Relaxed surfaces of SrZn2 (Imma)

Miller indices refer to the conventional cell with roughly a = 4.7 Å, b = 7.7 Å, c = 7.8 Å. A slab's termination, or an adsorbate's site, needn't be the most stable one. Unless it was free, the lattice is the bulk crystal's, which may come from another functional.

A (011) slab (6 Sr and 12 Zn atoms), relaxed in r2SCAN:
18
Lattice="4.7521 0 0 2.376 5.4266 0 0 0 29.5612" pbc="T T F"
Sr 4.752 3.746 7.593
Zn 4.752 0.477 8.215
Zn 2.376 1.487 8.761
Zn 2.376 3.898 9.815
Zn 4.752 4.928 10.7
Sr 4.752 1.697 11.078
Sr 2.376 3.836 13.118
Zn 2.376 0.541 13.352
Zn 4.752 1.495 14.305
Zn 4.752 3.985 15.256
Zn 2.376 4.938 16.209
Sr 2.376 1.643 16.443
Sr 4.752 3.782 18.483
Zn 4.752 0.552 18.861
Zn 2.376 1.582 19.746
Zn 2.376 3.992 20.8
Zn 4.752 5.002 21.346
Sr 4.752 1.733 21.969

A (011) slab (6 Sr and 12 Zn atoms), relaxed in r2SCAN:
18
Lattice="4.7521 0 0 2.376 5.4266 0 0 0 30.6804" pbc="T T F"
Zn 2.376 4.117 7.959
Sr 4.752 1.775 8.46
Zn 4.752 4.913 8.742
Zn 2.376 0.648 11.029
Sr 2.376 3.863 11.026
Zn 4.752 1.553 11.948
Zn 4.752 3.985 13.186
Zn 2.376 4.899 14.129
Sr 2.376 1.641 14.195
Sr 4.752 3.786 16.485
Zn 4.752 0.528 16.552
Zn 2.376 1.441 17.495
Zn 2.376 3.874 18.732
Sr 4.752 1.563 19.654
Zn 4.752 4.779 19.652
Zn 2.376 0.513 21.938
Sr 2.376 3.651 22.22
Zn 4.752 1.31 22.722

A (010) slab (8 Sr and 16 Zn atoms), relaxed in r2SCAN with the first 12 atoms held:
24
Lattice="4.7521 0 0 0 7.6369 0 0 0 29.4386" pbc="T T F"
Zn 2.376 5.059 11.556
Zn 0 6.396 11.556
Zn 0 1.24 12.642
Zn 2.376 2.578 12.642
Sr 0 4.237 14.027
Sr 2.376 7.218 14.027
Zn 0 1.24 15.412
Zn 2.376 2.578 15.412
Zn 2.376 5.059 16.498
Zn 0 6.396 16.498
Sr 2.376 0.419 17.883
Sr 0 3.4 17.883
Zn 0 1.187 7.961
Zn 2.376 2.632 7.961
Zn 2.376 5.157 8.667
Zn 0 6.298 8.667
Sr 2.376 0.342 10.135
Sr 0 3.477 10.135
Zn 2.376 5.094 19.425
Zn 0 6.361 19.425
Zn 0 1.212 20.165
Zn 2.376 2.606 20.165
Sr 0 3.976 21.77
Sr 2.376 7.48 21.77

A (121) slab (10 Sr and 20 Zn atoms), relaxed in r2SCAN:
30
Lattice="5.924 0 0 -2.9075 8.4738 0 0 0 28.2411" pbc="T T F"
Zn 0.59 0.936 8.142
Sr -0.506 6.575 8.202
Sr 3.542 2.086 8.359
Zn 2.541 5.105 8.717
Zn 0.538 3.515 8.76
Zn 2.473 7.561 9.367
Zn -1.47 4.336 10.425
Zn 0.651 8.423 11.024
Sr 0.554 1.515 11.235
Zn -1.569 6.867 11.313
Sr 1.469 5.275 11.578
Zn 3.521 2.455 12.068
Zn 2.66 7.664 13.298
Zn 1.721 3.151 14.015
Sr -1.448 4.818 14.041
Sr 2.656 0.082 14.2
Zn -0.513 1.749 14.227
Zn 1.564 5.71 14.943
Zn 3.611 2.445 16.173
Sr 2.755 8.099 16.663
Zn -0.131 6.507 16.928
Sr 0.654 3.385 17.006
Zn 3.573 4.951 17.218
Zn 2.678 0.564 17.816
Zn 1.751 5.813 18.874
Zn 0.67 1.385 19.481
Zn 1.683 8.269 19.524
Sr 3.59 2.814 19.882
Sr -1.194 6.799 20.039
Zn 0.618 3.964 20.099
